Relaxed surfaces of PtCo2Cs2Te6 (P21/c)

Miller indices refer to the conventional cell with roughly a = 9.2 Å, b = 11.8 Å, c = 6.8 Å, beta = 104.3°. A slab's termination, or an adsorbate's site, needn't be the most stable one. Unless it was free, the lattice is the bulk crystal's, which may come from another functional.

A (100) slab (8 Co, 8 Cs, 4 Pt and 24 Te atoms), relaxed in r2SCAN:
44
Lattice="6.8504 0 0 0 11.7518 0 0 0 33.8953" pbc="T T F"
Cs 0.683 5.949 8.534
Cs 4.109 11.678 8.534
Te 5.303 2.059 11.18
Te 1.878 3.817 11.18
Te 5.135 5.892 11.218
Te 1.71 11.736 11.218
Te 1.929 7.955 11.26
Te 5.354 9.672 11.26
Pt 4.118 0.002 12.5
Co 0.669 1.962 12.517
Co 4.095 3.914 12.517
Pt 0.693 5.874 12.5
Co 4.139 7.833 12.596
Co 0.714 9.795 12.596
Te 6.459 0.022 13.845
Te 2.89 2.014 13.828
Te 6.316 3.862 13.828
Te 3.034 5.854 13.845
Te 6.412 7.87 13.904
Te 2.987 9.757 13.904
Cs 4.98 1.699 16.919
Cs 1.555 4.176 16.919
Cs 4.25 7.575 16.976
Cs 0.825 10.052 16.976
Te 2.818 1.994 19.991
Te 6.244 3.882 19.991
Te 2.771 5.898 20.05
Te 6.196 11.73 20.05
Te 6.34 7.889 20.067
Te 2.915 9.738 20.067
Co 5.092 1.957 21.3
Co 1.667 3.919 21.3
Pt 5.112 5.878 21.396
Co 1.711 7.838 21.378
Co 5.136 9.79 21.378
Pt 1.687 11.75 21.396
Te 0.451 2.079 22.635
Te 3.876 3.796 22.635
Te 4.095 0.016 22.677
Te 0.67 5.86 22.677
Te 3.928 7.935 22.715
Te 0.502 9.693 22.715
Cs 1.697 0.074 25.362
Cs 5.122 5.802 25.362
